Relaxed point defects in TiAl3 (Pm-3m)

Each is one defect in a periodic cell, named by the atoms that it adds and removes. Nearby atoms may have rearranged, and its site needn't be the most stable one. Unless it was free, the lattice is the bulk crystal's, which may come from another functional.

One interstitial Ni atom (Al48NiTi16), relaxed in r2SCAN with the lattice free:
65
Lattice="-7.9641 -7.9641 0 0 7.9641 -7.9641 0 -7.9641 -7.9641" pbc="T T T"
Ni -5.984 -5.96 -13.927
Al -1.977 -3.95 -13.927
Al -0.029 -2.003 -13.927
Al -5.984 -9.967 -11.917
Ti -3.991 -7.953 -11.934
Al -1.977 -5.96 -11.917
Ti -3.991 -3.967 -11.934
Ti -0.008 -3.971 -11.938
Al -2.002 -1.978 -11.932
Ti -0.012 0.011 -11.934
Al -5.984 -5.96 -11.672
Al -5.984 -11.915 -9.97
Al -0.029 -5.96 -9.97
Al -3.989 -9.942 -9.945
Al -5.984 -7.969 -9.92
Al -2.002 -7.955 -9.945
Al -3.974 -5.96 -9.92
Al -5.984 -3.95 -9.92
Al -2.002 -3.965 -9.945
Al -3.989 -1.978 -9.945
Al -0.015 -1.978 -9.945
Al -2.002 0.009 -9.945
Al -0.029 2.004 -9.92
Ti -3.991 -11.931 -7.956
Al -5.984 -9.917 -7.972
Al -2.002 -9.942 -7.958
Ti -0.012 -7.953 -7.956
Ti -3.995 -7.949 -7.952
Al -2.026 -5.96 -7.972
Ti -3.995 -3.971 -7.952
Ti -0.012 -3.967 -7.956
Al -5.984 -2.003 -7.972
Al -2.002 -1.978 -7.958
Ti -3.991 0.011 -7.956
Ti -0.008 0.016 -7.952
Al -1.977 2.004 -7.972
Ti -0.008 3.993 -7.952
Al -5.984 -5.96 -7.944
Al -5.984 -11.669 -5.963
Al -3.974 -9.917 -5.963
Al -2.026 -7.969 -5.963
Al -5.984 -7.941 -5.963
Al -4.003 -5.96 -5.963
Al -0.275 -5.96 -5.963
Al -5.984 -3.979 -5.963
Al -2.026 -3.95 -5.963
Al -3.974 -2.003 -5.963
Al -0.029 -1.953 -5.963
Al -5.984 -0.251 -5.963
Al -1.977 -0.005 -5.963
Al -3.729 2.004 -5.963
Al -0.001 2.004 -5.963
Al -5.984 -9.917 -3.953
Ti -3.995 -7.949 -3.974
Al -5.984 -5.96 -3.982
Al -2.026 -5.96 -3.953
Ti -3.995 -3.971 -3.974
Ti -0.012 -3.967 -3.97
Al -2.002 -1.978 -3.968
Ti -0.008 0.016 -3.974
Al -5.984 -7.969 -2.005
Al -3.974 -5.96 -2.005
Al -2.002 -3.965 -1.981
Al -0.015 -1.978 -1.981
Al -5.984 -5.96 -0.254
